Relaxed surfaces of ZrTeRu (F-43m)

Miller indices refer to the conventional cell with roughly a = 6.2 Å. A slab's termination, or an adsorbate's site, needn't be the most stable one. Unless it was free, the lattice is the bulk crystal's, which may come from another functional.

A (110) slab (7 Ru, 7 Te and 7 Zr atoms), relaxed in r2SCAN+rVV10:
21
Lattice="4.4353 0 0 0 6.2724 0 0 0 28.3059" pbc="T T F"
Te 0 3.26 7.318
Zr 0 0.052 7.621
Ru 2.218 1.534 7.698
Zr 2.218 3.08 9.666
Ru 0 4.737 9.718
Te 2.218 6.22 9.758
Ru 2.218 1.551 11.942
Te 0 3.121 11.928
Zr 0 6.262 11.941
Zr 2.218 3.124 14.153
Ru 0 4.688 14.153
Te 2.218 6.255 14.153
Ru 2.218 1.551 16.364
Te 0 3.121 16.378
Zr 0 6.262 16.365
Te 2.218 6.22 18.548
Zr 2.218 3.08 18.64
Ru 0 4.737 18.588
Ru 2.218 1.534 20.607
Zr 0 0.052 20.685
Te 0 3.26 20.988

A (111) slab (4 Ru, 4 Te and 4 Zr atoms), relaxed in r2SCAN+rVV10 with the first 6 atoms held:
12
Lattice="4.4353 0 0 -2.2176 3.8411 0 0 0 27.6749" pbc="T T F"
Te 2.218 1.28 11.121
Ru 0 0 12.027
Zr 0 2.561 12.932
Te 0 0 14.743
Ru 0 2.561 15.648
Zr 2.218 1.28 16.553
Te 0 2.561 7.62
Ru 2.218 1.28 8.448
Zr 0 0 9.3
Te 0 2.561 18.382
Ru 2.218 1.28 19.237
Zr 0 0 20.13

A (331) slab (10 Ru, 10 Te and 10 Zr atoms), relaxed in r2SCAN+rVV10 with the first 12 atoms held:
30
Lattice="4.4353 0 0 2.2176 9.6665 0 0 0 28.6705" pbc="T T F"
Te 4.435 4.07 11.817
Ru 2.218 2.544 12.177
Zr 4.435 1.018 12.536
Te 2.218 7.631 13.256
Ru 4.435 6.105 13.616
Zr 2.218 4.579 13.975
Te 2.218 1.526 14.695
Ru 0 0 15.055
Zr 4.435 8.14 15.414
Te 4.435 5.088 16.134
Ru 2.218 3.561 16.494
Zr 4.435 2.035 16.853
Te 4.435 2.919 7.52
Ru 2.218 1.489 8.047
Zr 2.218 9.624 8.328
Te 2.217 6.632 8.839
Ru 4.435 5.039 9.327
Zr 2.218 3.547 9.638
Te 2.218 0.475 10.438
Ru 2.218 8.671 10.735
Zr 4.435 7.067 11.045
Te 2.218 8.62 17.579
Ru 4.435 7.166 17.946
Zr 2.218 5.566 18.346
Te 2.218 2.465 18.972
Ru 4.435 1.007 19.328
Zr 4.435 9.122 19.758
Ru 2.218 4.451 20.612
Te 4.435 6.211 20.606
Zr 4.435 3.044 21.012

A (100) slab (10 Ru, 10 Te and 10 Zr atoms), relaxed in r2SCAN+rVV10:
30
Lattice="6.2724 0 0 0 6.2724 0 0 0 30.6811" pbc="T T F"
Ru 1.568 4.704 7.885
Te 3.273 0.137 8.959
Te 6.136 2.999 8.959
Zr 3.041 3.232 9.132
Zr 0.096 6.177 9.132
Ru 1.568 1.568 10.665
Ru 4.704 4.704 10.666
Zr 3.136 0 12.174
Te 6.268 0.004 12.225
Zr 0 3.136 12.174
Te 3.14 3.132 12.225
Ru 4.704 1.568 13.772
Ru 1.568 4.704 13.769
Zr 0.001 0 15.341
Te 3.136 0 15.341
Te 0 3.136 15.341
Zr 3.135 3.136 15.341
Ru 1.568 1.568 16.912
Ru 4.704 4.704 16.909
Zr 3.136 0 18.507
Zr 0 3.136 18.507
Te 3.14 3.14 18.456
Te 6.268 6.268 18.456
Ru 4.704 1.568 20.016
Ru 1.568 4.704 20.016
Zr 0.096 0.096 21.549
Zr 3.041 3.041 21.549
Te 6.136 3.273 21.722
Te 3.273 6.136 21.722
Ru 1.568 1.568 22.796
